Relaxed structures from a DFT study of H at the coincidence interface of Ru(0001) with Ti-terminated TiN(111)

They can include metastable forms and reference structures, such as a clean host or a free molecule. Learned potentials proposed many of the starting structures, and made any amorphous part.

A periodic cell (HN39Ru96Ti52), relaxed in r2SCAN with the first 42 atoms held:
188
Lattice="10.8172 0 0 -5.4086 9.368 0 5.4086 -3.1227 22.3658" pbc="T T T"
N 11.245 -1.65 18.346
N 12.058 1.209 18.323
N 4.123 1.935 18.346
N 9.988 3.342 18.346
N 8.332 -2.351 18.398
N 14.12 -0.964 18.357
N 6.186 -0.238 18.398
N 9.146 0.509 18.357
N 7.038 2.648 18.37
N 2.091 4.081 18.357
N 4.997 4.837 18.37
N 7.913 5.509 18.37
N 0.021 6.216 18.398
Ti 4.906 -1.505 19.528
Ti 7.875 -0.608 19.528
Ti 10.822 0.037 19.503
Ti 2.873 0.724 19.503
Ti 5.772 1.468 19.542
Ti 11.661 2.865 19.503
Ti 6.649 4.332 19.535
Ti 9.567 5.004 19.542
Ti 1.758 5.74 19.528
Ti 4.608 6.523 19.542
Ti 12.869 -2.195 19.551
Ti 8.705 2.208 19.551
Ti 3.782 3.613 19.551
Ru 5.323 3.512 21.736
Ru 8.022 3.593 21.736
Ru 6.603 5.89 21.736
Ru 10.685 -1.152 21.754
Ru 13.416 -1.059 21.762
Ru 3.972 1.2 21.754
Ru 6.758 1.179 21.762
Ru 9.415 1.167 21.762
Ru 12.058 1.209 21.77
Ru 2.526 3.518 21.762
Ru 10.7 3.578 21.754
Ru 3.865 5.813 21.762
Ru 9.325 6.002 21.762
Ru 8.022 -1.197 21.864
Ru 5.342 -1.083 21.864
Ru 1.175 5.907 21.864
Ru 5.278 0.404 1.532
Ru 7.975 0.434 1.531
Ru 3.952 2.76 1.549
Ru 6.638 2.763 1.521
Ru 9.357 2.779 1.55
Ru -0.083 5.105 1.531
Ru 2.612 5.129 1.531
Ru 5.298 5.122 1.521
Ru 8.01 5.103 1.522
Ru -1.458 7.425 1.531
Ru 1.239 7.452 1.504
Ru 3.935 7.48 1.532
Ru 6.637 7.451 1.55
Ru 2.589 0.398 1.584
Ru 10.683 0.443 1.585
Ru 1.266 2.78 1.584
Ru 6.642 -0.364 3.646
Ru 5.302 1.974 3.644
Ru 7.994 1.988 3.642
Ru -1.459 4.338 3.645
Ru 3.95 4.331 3.643
Ru 6.648 4.327 3.64
Ru -2.817 6.662 3.643
Ru -0.105 6.667 3.646
Ru 2.589 6.676 3.645
Ru 5.284 6.669 3.645
Ru 1.23 -0.366 3.671
Ru 3.952 -0.378 3.653
Ru 9.33 -0.354 3.652
Ru -0.116 1.997 3.671
Ru 2.604 1.98 3.669
Ru 1.253 4.345 3.653
Ru 2.594 0.409 5.791
Ru 5.301 0.419 5.821
Ru 7.993 0.432 5.815
Ru 10.691 0.425 5.791
Ru 1.248 2.773 5.788
Ru 3.964 2.76 5.806
Ru 6.653 2.771 5.814
Ru 9.344 2.785 5.806
Ru -0.114 5.113 5.819
Ru 2.602 5.105 5.817
Ru 5.297 5.099 5.814
Ru 7.991 5.108 5.816
Ru -1.472 7.438 5.818
Ru 1.239 7.448 5.821
Ru 3.936 7.444 5.819
Ru 6.633 7.431 5.808
Ru 3.938 -0.371 7.914
Ru 6.657 -0.356 7.943
Ru 9.343 -0.353 7.913
Ru 12.029 -0.373 7.878
Ru 2.61 1.961 7.872
Ru 5.321 1.967 7.93
Ru 8.021 2.002 7.924
Ru 10.706 2.009 7.875
Ru 1.25 4.323 7.911
Ru 3.948 4.296 7.926
Ru 9.344 4.35 7.932
Ru 5.274 6.648 7.929
Ru -0.123 6.672 7.941
Ru 2.589 6.651 7.942
Ru 7.969 6.67 7.932
Ru 6.651 4.327 7.953
Ru 2.543 0.369 9.967
Ru 10.682 0.484 9.963
Ru 1.297 2.744 9.961
Ru 5.291 0.332 10.073
Ru 8.018 0.438 10.073
Ru 3.937 2.632 10.057
Ru 6.731 2.75 10.08
Ru 9.435 2.842 10.068
Ru -0.048 5.133 10.066
Ru 2.583 5.073 10.08
Ru 5.272 5.097 10.086
Ru 7.977 5.147 10.1
Ru 1.237 7.443 10.059
Ru -1.49 7.452 10.073
Ru 3.881 7.482 10.069
Ru 6.536 7.476 10.068
H 5.313 3.45 11.009
Ti 5.018 -1.424 12.331
Ti 7.885 -0.741 12.327
Ti 10.834 -0.094 12.302
Ti 2.982 0.8 12.307
Ti 5.839 1.487 12.287
Ti 8.694 2.143 12.294
Ti 0.724 2.93 12.303
Ti 3.707 3.668 12.317
Ti 6.67 4.349 12.322
Ti 9.521 5.056 12.284
Ti 1.637 5.802 12.33
Ti 4.593 6.467 12.293
Ti 7.53 7.2 12.292
N 12.521 -0.464 13.436
N 10.377 1.649 13.435
N 2.456 2.448 13.44
N 9.562 -1.21 13.478
N 4.587 0.262 13.479
N 7.463 0.948 13.488
N 5.385 3.157 13.472
N 8.307 3.829 13.469
N 0.389 4.587 13.48
N 3.31 5.328 13.494
N 6.262 6.021 13.468
N -1.641 6.733 13.49
N 1.242 7.458 13.513
Ti 12.057 1.214 14.634
Ti 11.24 -1.673 14.672
Ti 3.328 -0.948 14.667
Ti 6.223 -0.232 14.682
Ti 9.143 0.484 14.665
Ti 4.148 1.944 14.673
Ti 7.048 2.642 14.679
Ti 9.968 3.365 14.673
Ti 2.066 4.1 14.67
Ti 4.985 4.833 14.683
Ti 7.916 5.529 14.68
Ti 0 6.249 14.683
Ti 2.908 6.986 14.684
N 12.902 -2.155 15.913
N 4.986 -1.435 15.937
N 7.894 -0.709 15.936
N 10.814 0.008 15.898
N 2.904 0.734 15.899
N 5.806 1.454 15.924
N 8.72 2.163 15.911
N 11.638 2.889 15.899
N 3.734 3.624 15.913
N 6.65 4.334 15.919
N 9.565 5.043 15.925
N 1.659 5.778 15.938
N 4.579 6.504 15.925
Ti 6.649 -1.913 17.199
Ti 9.563 -1.187 17.169
Ti 12.485 -0.469 17.152
Ti 4.564 0.248 17.169
Ti 7.471 0.971 17.163
Ti 10.391 1.679 17.152
Ti 2.481 2.419 17.153
Ti 5.385 3.14 17.159
Ti 8.314 3.833 17.158
Ti 0.412 4.568 17.169
Ti 3.328 5.303 17.164
Ti 6.249 6.024 17.158
Ti 9.15 6.723 17.163

A periodic cell (HN39Ru96Ti52), relaxed in r2SCAN with the first 42 atoms held:
188
Lattice="10.8172 0 0 -5.4086 9.368 0 5.4086 -3.1227 22.3658" pbc="T T T"
N 11.245 -1.65 18.346
N 12.058 1.209 18.323
N 4.123 1.935 18.346
N 9.988 3.342 18.346
N 8.332 -2.351 18.398
N 14.12 -0.964 18.357
N 6.186 -0.238 18.398
N 9.146 0.509 18.357
N 7.038 2.648 18.37
N 2.091 4.081 18.357
N 4.997 4.837 18.37
N 7.913 5.509 18.37
N 0.021 6.216 18.398
Ti 4.906 -1.505 19.528
Ti 7.875 -0.608 19.528
Ti 10.822 0.037 19.503
Ti 2.873 0.724 19.503
Ti 5.772 1.468 19.542
Ti 11.661 2.865 19.503
Ti 6.649 4.332 19.535
Ti 9.567 5.004 19.542
Ti 1.758 5.74 19.528
Ti 4.608 6.523 19.542
Ti 12.869 -2.195 19.551
Ti 8.705 2.208 19.551
Ti 3.782 3.613 19.551
Ru 5.323 3.512 21.736
Ru 8.022 3.593 21.736
Ru 6.603 5.89 21.736
Ru 10.685 -1.152 21.754
Ru 13.416 -1.059 21.762
Ru 3.972 1.2 21.754
Ru 6.758 1.179 21.762
Ru 9.415 1.167 21.762
Ru 12.058 1.209 21.77
Ru 2.526 3.518 21.762
Ru 10.7 3.578 21.754
Ru 3.865 5.813 21.762
Ru 9.325 6.002 21.762
Ru 8.022 -1.197 21.864
Ru 5.342 -1.083 21.864
Ru 1.175 5.907 21.864
Ru 5.277 0.407 1.532
Ru 7.974 0.437 1.531
Ru 3.951 2.763 1.55
Ru 6.637 2.766 1.521
Ru -0.084 5.108 1.531
Ru 2.611 5.132 1.53
Ru 5.297 5.125 1.521
Ru 8.009 5.106 1.522
Ru -1.459 7.428 1.531
Ru 1.239 7.455 1.504
Ru 3.934 7.482 1.533
Ru 2.588 0.401 1.584
Ru 10.682 0.446 1.585
Ru 1.265 2.783 1.584
Ru 9.356 2.782 1.551
Ru 6.636 7.453 1.55
Ru 6.641 -0.358 3.647
Ru 5.301 1.98 3.644
Ru 7.992 1.994 3.643
Ru -1.461 4.343 3.645
Ru 3.949 4.336 3.643
Ru 6.646 4.332 3.642
Ru -2.818 6.667 3.644
Ru -0.107 6.673 3.647
Ru 2.588 6.682 3.646
Ru 5.282 6.674 3.645
Ru 1.228 -0.361 3.67
Ru 3.95 -0.373 3.652
Ru 9.328 -0.349 3.652
Ru -0.118 2.003 3.669
Ru 2.603 1.986 3.669
Ru 1.251 4.35 3.652
Ru 2.591 0.417 5.788
Ru 5.298 0.427 5.818
Ru 7.991 0.44 5.818
Ru 10.687 0.434 5.789
Ru 1.246 2.781 5.787
Ru 3.962 2.769 5.809
Ru 6.65 2.779 5.817
Ru 9.341 2.793 5.809
Ru -0.116 5.121 5.817
Ru 2.6 5.114 5.816
Ru 5.295 5.107 5.818
Ru 7.989 5.115 5.816
Ru -1.474 7.446 5.817
Ru 6.631 7.439 5.809
Ru 1.236 7.456 5.821
Ru 3.934 7.453 5.818
Ru 3.935 -0.363 7.914
Ru 12.024 -0.367 7.873
Ru 6.652 -0.346 7.942
Ru 9.339 -0.342 7.916
Ru 2.614 1.976 7.872
Ru 5.317 1.984 7.932
Ru 8.014 2.014 7.931
Ru 10.699 2.023 7.873
Ru 1.248 4.337 7.912
Ru 3.949 4.306 7.929
Ru 9.342 4.36 7.932
Ru -0.126 6.682 7.94
Ru 2.586 6.664 7.941
Ru 5.271 6.657 7.933
Ru 7.966 6.681 7.932
Ru 6.645 4.333 7.96
Ru 1.298 2.782 9.948
Ru 2.559 0.371 9.95
Ru 10.656 0.486 9.953
Ru 5.284 0.354 10.069
Ru 8.01 0.449 10.073
Ru 3.972 2.666 10.07
Ru 6.688 2.777 10.095
Ru 9.423 2.857 10.071
Ru -0.048 5.148 10.069
Ru 2.593 5.089 10.073
Ru 5.271 5.071 10.094
Ru 7.968 5.153 10.095
Ru -1.496 7.463 10.074
Ru 1.234 7.457 10.059
Ru 3.873 7.499 10.07
Ru 6.533 7.479 10.071
H 1.242 1.211 11.145
Ti 5.019 -1.432 12.328
Ti 7.887 -0.743 12.328
Ti 10.837 -0.102 12.321
Ti 2.99 0.801 12.32
Ti 5.84 1.489 12.283
Ti 8.691 2.141 12.291
Ti 0.723 2.923 12.322
Ti 3.738 3.662 12.292
Ti 6.652 4.332 12.299
Ti 9.519 5.048 12.284
Ti 1.64 5.798 12.328
Ti 4.598 6.456 12.283
Ti 7.528 7.192 12.292
N 12.526 -0.471 13.443
N 10.374 1.644 13.443
N 2.464 2.45 13.442
N 9.561 -1.217 13.481
N 4.593 0.256 13.481
N 7.464 0.944 13.489
N 5.388 3.154 13.465
N 8.302 3.825 13.465
N 0.391 4.585 13.481
N 3.312 5.321 13.488
N 6.263 6.013 13.465
N -1.64 6.727 13.488
N 1.243 7.454 13.511
Ti 12.06 1.208 14.648
Ti 11.239 -1.677 14.674
Ti 3.328 -0.954 14.667
Ti 6.225 -0.236 14.682
Ti 9.145 0.483 14.667
Ti 4.15 1.941 14.673
Ti 7.049 2.64 14.678
Ti 9.97 3.361 14.673
Ti 2.072 4.096 14.666
Ti 4.986 4.831 14.678
Ti 7.915 5.523 14.677
Ti 0.002 6.244 14.681
Ti 2.909 6.984 14.683
N 12.903 -2.159 15.912
N 4.987 -1.438 15.936
N 7.894 -0.712 15.936
N 10.815 0.006 15.9
N 2.906 0.732 15.9
N 5.807 1.453 15.923
N 8.72 2.161 15.912
N 11.64 2.888 15.899
N 3.736 3.622 15.912
N 6.65 4.331 15.918
N 9.565 5.04 15.924
N 1.661 5.775 15.936
N 4.58 6.5 15.924
Ti 6.65 -1.914 17.2
Ti 9.564 -1.189 17.168
Ti 12.485 -0.471 17.153
Ti 4.564 0.247 17.168
Ti 7.47 0.97 17.163
Ti 10.391 1.678 17.153
Ti 2.482 2.419 17.154
Ti 5.386 3.139 17.159
Ti 8.314 3.832 17.157
Ti 0.412 4.567 17.168
Ti 3.33 5.302 17.163
Ti 6.25 6.022 17.158
Ti 9.151 6.721 17.164

A periodic cell (HN39Ru95Ti52), relaxed in r2SCAN with the first 42 atoms held:
187
Lattice="10.8172 0 0 -5.4086 9.368 0 5.4086 -3.1227 22.3658" pbc="T T T"
N 11.245 -1.65 18.346
N 12.058 1.209 18.323
N 4.123 1.935 18.346
N 9.988 3.342 18.346
N 8.332 -2.351 18.398
N 14.12 -0.964 18.357
N 6.186 -0.238 18.398
N 9.146 0.509 18.357
N 7.038 2.648 18.37
N 2.091 4.081 18.357
N 4.997 4.837 18.37
N 7.913 5.509 18.37
N 0.021 6.216 18.398
Ti 4.906 -1.505 19.528
Ti 7.875 -0.608 19.528
Ti 10.822 0.037 19.503
Ti 2.873 0.724 19.503
Ti 5.772 1.468 19.542
Ti 11.661 2.865 19.503
Ti 6.649 4.332 19.535
Ti 9.567 5.004 19.542
Ti 1.758 5.74 19.528
Ti 4.608 6.523 19.542
Ti 12.869 -2.195 19.551
Ti 8.705 2.208 19.551
Ti 3.782 3.613 19.551
Ru 5.323 3.512 21.736
Ru 8.022 3.593 21.736
Ru 6.603 5.89 21.736
Ru 10.685 -1.152 21.754
Ru 13.416 -1.059 21.762
Ru 3.972 1.2 21.754
Ru 6.758 1.179 21.762
Ru 9.415 1.167 21.762
Ru 12.058 1.209 21.77
Ru 2.526 3.518 21.762
Ru 10.7 3.578 21.754
Ru 3.865 5.813 21.762
Ru 9.325 6.002 21.762
Ru 8.022 -1.197 21.864
Ru 5.342 -1.083 21.864
Ru 1.175 5.907 21.864
Ru 5.278 0.392 1.538
Ru 7.976 0.42 1.535
Ru 6.64 2.75 1.527
Ru -0.083 5.091 1.537
Ru 2.613 5.116 1.537
Ru 5.298 5.111 1.527
Ru 8.011 5.09 1.527
Ru -1.457 7.412 1.534
Ru 1.24 7.439 1.51
Ru 3.936 7.467 1.535
Ru 2.589 0.386 1.588
Ru 10.684 0.43 1.601
Ru 3.952 2.747 1.554
Ru 1.266 2.764 1.589
Ru 9.357 2.765 1.553
Ru 6.637 7.44 1.552
Ru -2.816 6.637 3.649
Ru 2.59 6.652 3.65
Ru 1.233 -0.39 3.676
Ru 3.954 -0.4 3.658
Ru 6.644 -0.385 3.652
Ru 9.332 -0.377 3.659
Ru -0.115 1.974 3.68
Ru 2.605 1.958 3.686
Ru 5.304 1.951 3.655
Ru 7.997 1.964 3.667
Ru -1.46 4.312 3.653
Ru 1.253 4.317 3.661
Ru 3.951 4.307 3.655
Ru 6.65 4.303 3.652
Ru -0.104 6.643 3.651
Ru 5.286 6.645 3.665
Ru 2.596 0.375 5.804
Ru 5.304 0.385 5.828
Ru 8.004 0.392 5.833
Ru 10.694 0.39 5.806
Ru 1.242 2.728 5.811
Ru 3.962 2.723 5.825
Ru 6.656 2.734 5.832
Ru 9.355 2.74 5.828
Ru -0.113 5.075 5.83
Ru 2.601 5.068 5.827
Ru 5.297 5.066 5.827
Ru 7.994 5.072 5.827
Ru -1.471 7.404 5.827
Ru 1.239 7.413 5.827
Ru 3.934 7.416 5.824
Ru 6.638 7.402 5.817
Ru 3.953 -0.413 7.922
Ru 6.664 -0.404 7.947
Ru 9.387 -0.383 7.94
Ru 12.007 -0.402 7.877
Ru 2.607 1.913 7.909
Ru 5.324 1.931 7.942
Ru 10.7 1.91 7.93
Ru 3.95 4.249 7.94
Ru 1.244 4.271 7.921
Ru 9.344 4.302 7.942
Ru -0.124 6.626 7.94
Ru 2.578 6.599 7.94
Ru 5.266 6.606 7.948
Ru 7.97 6.626 7.938
Ru 8.03 1.952 7.961
Ru 6.648 4.282 7.964
Ru 2.56 0.315 9.994
Ru 1.283 2.675 9.994
H 11.632 -0.191 10.054
Ru 5.323 0.302 10.08
Ru 8.06 0.386 10.078
Ru 3.972 2.601 10.086
Ru 6.698 2.722 10.105
Ru 9.449 2.773 10.081
Ru 2.579 4.995 10.076
Ru 5.267 5.013 10.094
Ru -0.051 5.087 10.07
Ru 7.981 5.091 10.1
Ru -1.482 7.391 10.069
Ru 1.217 7.388 10.061
Ru 3.85 7.412 10.062
Ru 6.503 7.41 10.088
Ti 10.823 -0.016 12.101
Ti 5.013 -1.401 12.334
Ti 7.9 -0.72 12.313
Ti 2.967 0.839 12.303
Ti 5.831 1.506 12.288
Ti 8.671 2.17 12.291
Ti 0.736 2.973 12.313
Ti 3.738 3.677 12.294
Ti 6.648 4.357 12.302
Ti 9.517 5.082 12.29
Ti 1.649 5.823 12.325
Ti 4.602 6.488 12.266
Ti 7.529 7.233 12.284
N 9.594 -1.166 13.417
N 12.485 -0.429 13.389
N 10.375 1.684 13.397
N 2.459 2.477 13.442
N 4.579 0.28 13.478
N 7.459 0.963 13.483
N 5.387 3.172 13.467
N 8.3 3.854 13.469
N 0.39 4.619 13.486
N 3.319 5.345 13.48
N 6.264 6.043 13.455
N -1.645 6.755 13.489
N 1.242 7.476 13.506
Ti 11.235 -1.633 14.628
Ti 9.158 0.507 14.633
Ti 12.041 1.224 14.611
Ti 3.321 -0.93 14.658
Ti 6.226 -0.219 14.683
Ti 4.146 1.957 14.674
Ti 7.048 2.659 14.679
Ti 9.967 3.389 14.671
Ti 2.072 4.12 14.671
Ti 4.985 4.853 14.677
Ti 7.912 5.55 14.676
Ti -0.001 6.268 14.681
Ti 2.913 7.006 14.673
N 12.894 -2.139 15.902
N 4.98 -1.421 15.931
N 7.9 -0.696 15.924
N 10.813 0.022 15.877
N 2.896 0.745 15.892
N 5.806 1.464 15.923
N 8.723 2.171 15.903
N 11.638 2.899 15.893
N 3.735 3.637 15.911
N 6.649 4.346 15.915
N 9.563 5.055 15.922
N 1.665 5.795 15.931
N 4.582 6.521 15.911
Ti 12.484 -0.464 17.144
Ti 10.391 1.684 17.145
Ti 6.651 -1.908 17.197
Ti 9.565 -1.181 17.155
Ti 4.563 0.253 17.167
Ti 7.473 0.975 17.157
Ti 2.48 2.422 17.15
Ti 5.385 3.146 17.155
Ti 8.314 3.838 17.155
Ti 0.412 4.574 17.167
Ti 3.33 5.309 17.162
Ti 6.248 6.032 17.152
Ti 9.149 6.728 17.161

A slab (HN39Ru96Ti52, net moment 7.1 μB), relaxed in r2SCAN with the first 42 atoms held:
188
Lattice="10.8172 0 0 -5.4086 9.368 0 0 0 33.02" pbc="T T F"
N 9.146 0.509 12.517
N 1.241 1.209 12.483
N 4.123 1.935 12.506
N 7.038 2.648 12.53
N -0.829 3.342 12.506
N 2.091 4.081 12.517
N 4.997 4.837 12.53
N -2.904 5.509 12.53
N 5.836 7.718 12.506
N -2.106 8.404 12.517
N 0.021 6.216 12.559
N 2.923 7.017 12.559
N 0.777 9.129 12.559
Ti 0.005 0.037 13.664
Ti 2.873 0.724 13.664
Ti 5.772 1.468 13.702
Ti 8.705 2.208 13.712
Ti 0.844 2.865 13.664
Ti 3.782 3.613 13.712
Ti 6.649 4.331 13.696
Ti -1.25 5.003 13.702
Ti 1.758 5.74 13.688
Ti 4.608 6.523 13.702
Ti -3.357 7.173 13.712
Ti -0.503 7.863 13.688
Ti 2.466 8.76 13.688
Ru 1.241 1.209 15.93
Ru 3.972 1.2 15.915
Ru 6.758 1.179 15.923
Ru 9.415 1.167 15.922
Ru 2.525 3.518 15.922
Ru 5.323 3.512 15.897
Ru -0.117 3.578 15.915
Ru 8.022 3.593 15.897
Ru 3.865 5.813 15.923
Ru 6.602 5.89 15.897
Ru -1.492 6.002 15.923
Ru 5.276 8.216 15.915
Ru -2.811 8.309 15.922
Ru 1.175 5.907 16.024
Ru 2.613 8.171 16.024
Ru -0.067 8.285 16.024
H 1.241 1.209 5.524
Ti 0.003 0.013 6.507
Ti 2.895 0.734 6.507
Ti 5.81 1.448 6.505
Ti 8.722 2.171 6.501
Ti 0.825 2.878 6.508
Ti 3.741 3.616 6.501
Ti 6.649 4.331 6.498
Ti -1.251 5.046 6.505
Ti 1.654 5.764 6.506
Ti 4.572 6.5 6.505
Ti -3.334 7.207 6.501
Ti -0.429 7.94 6.506
Ti 2.496 8.657 6.506
N 4.578 0.245 7.625
N 7.476 0.967 7.621
N -0.427 1.689 7.618
N 2.491 2.413 7.618
N 5.4 3.132 7.619
N 8.312 3.849 7.619
N 0.407 4.581 7.625
N 3.323 5.298 7.62
N 6.236 6.013 7.619
N -1.668 6.729 7.62
N 1.241 7.454 7.619
N 4.146 8.168 7.625
N -3.75 8.892 7.619
Ti 9.145 0.488 8.826
Ti 1.241 1.209 8.831
Ti 4.154 1.924 8.828
Ti 7.062 2.649 8.828
Ti -0.835 3.374 8.828
Ti 2.074 4.093 8.826
Ti 4.987 4.816 8.828
Ti -2.916 5.53 8.828
Ti -0.004 6.251 8.835
Ti 2.905 6.977 8.835
Ti 5.813 7.696 8.828
Ti -2.087 8.414 8.826
Ti 0.822 9.133 8.835
N 10.809 0.006 10.07
N 2.907 0.728 10.07
N 5.812 1.45 10.081
N 8.723 2.166 10.073
N 0.823 2.892 10.07
N 3.737 3.618 10.073
N 6.649 4.331 10.078
N -1.254 5.047 10.081
N 1.661 5.777 10.089
N 4.573 6.497 10.081
N -3.33 7.21 10.073
N -0.421 7.929 10.089
N 2.483 8.656 10.089
Ti 4.563 0.242 11.334
Ti 7.468 0.97 11.333
Ti -0.43 1.681 11.323
Ti 2.485 2.42 11.323
Ti 5.386 3.138 11.324
Ti 8.314 3.834 11.324
Ti 0.417 4.57 11.334
Ti 3.329 5.303 11.332
Ti 6.247 6.022 11.324
Ti -1.666 6.72 11.333
Ti 4.15 8.183 11.334
Ti -3.742 8.894 11.324
Ti 1.241 7.454 11.361
Ru -0.113 2.003 18.044
Ru 2.601 1.983 18.045
Ru 6.647 4.332 18.031
Ru -4.182 9.01 18.045
Ru 5.324 1.984 18.055
Ru 8.02 2.008 18.055
Ru 1.228 4.332 18.074
Ru 3.948 4.305 18.056
Ru -1.475 4.361 18.056
Ru 2.587 6.647 18.111
Ru -2.844 6.682 18.056
Ru -0.136 6.691 18.111
Ru 5.274 6.652 18.056
Ru -1.461 9.025 18.073
Ru 1.264 9.026 18.11
Ru 3.949 9.007 18.073
Ru 1.238 1.209 20.157
Ru 3.947 1.216 20.169
Ru 6.659 1.222 20.175
Ru 9.357 1.214 20.168
Ru 2.592 3.543 20.168
Ru 5.301 3.547 20.166
Ru -0.122 3.551 20.169
Ru 7.999 3.558 20.166
Ru -1.484 5.896 20.176
Ru 1.231 5.887 20.196
Ru 3.949 5.875 20.175
Ru 6.641 5.889 20.166
Ru -2.825 8.238 20.168
Ru -0.115 8.245 20.196
Ru 2.6 8.231 20.196
Ru 5.299 8.228 20.169
Ru -0.113 1.991 22.329
Ru 2.588 1.988 22.329
Ru 5.294 1.99 22.332
Ru 8.002 1.992 22.333
Ru -1.468 4.334 22.332
Ru 1.236 4.329 22.33
Ru 3.94 4.328 22.333
Ru 6.645 4.333 22.321
Ru -2.824 6.678 22.333
Ru -0.118 6.674 22.333
Ru 2.59 6.672 22.333
Ru 5.292 6.674 22.333
Ru -4.174 9.019 22.329
Ru -1.471 9.019 22.33
Ru 1.238 9.019 22.333
Ru 3.945 9.018 22.33
Ru 1.236 1.21 24.47
Ru 3.94 1.21 24.47
Ru 6.645 1.211 24.467
Ru 9.35 1.209 24.469
Ru -0.117 3.55 24.469
Ru 2.588 3.551 24.469
Ru 5.294 3.552 24.467
Ru 7.996 3.552 24.467
Ru -1.47 5.893 24.467
Ru 1.236 5.892 24.472
Ru 3.942 5.893 24.467
Ru 6.645 5.892 24.467
Ru -2.82 8.237 24.469
Ru -0.117 8.236 24.472
Ru 2.589 8.236 24.472
Ru 5.294 8.236 24.47
Ru -0.117 1.99 26.514
Ru 2.59 1.992 26.514
Ru 5.294 1.994 26.515
Ru 7.998 1.992 26.515
Ru -1.47 4.332 26.515
Ru 1.236 4.333 26.513
Ru 3.942 4.332 26.515
Ru 6.646 4.333 26.514
Ru -2.82 6.674 26.515
Ru -0.116 6.676 26.513
Ru 2.588 6.673 26.513
Ru 5.296 6.673 26.515
Ru -4.17 9.015 26.514
Ru -1.467 9.018 26.513
Ru 1.24 9.017 26.513
Ru 3.942 9.016 26.513
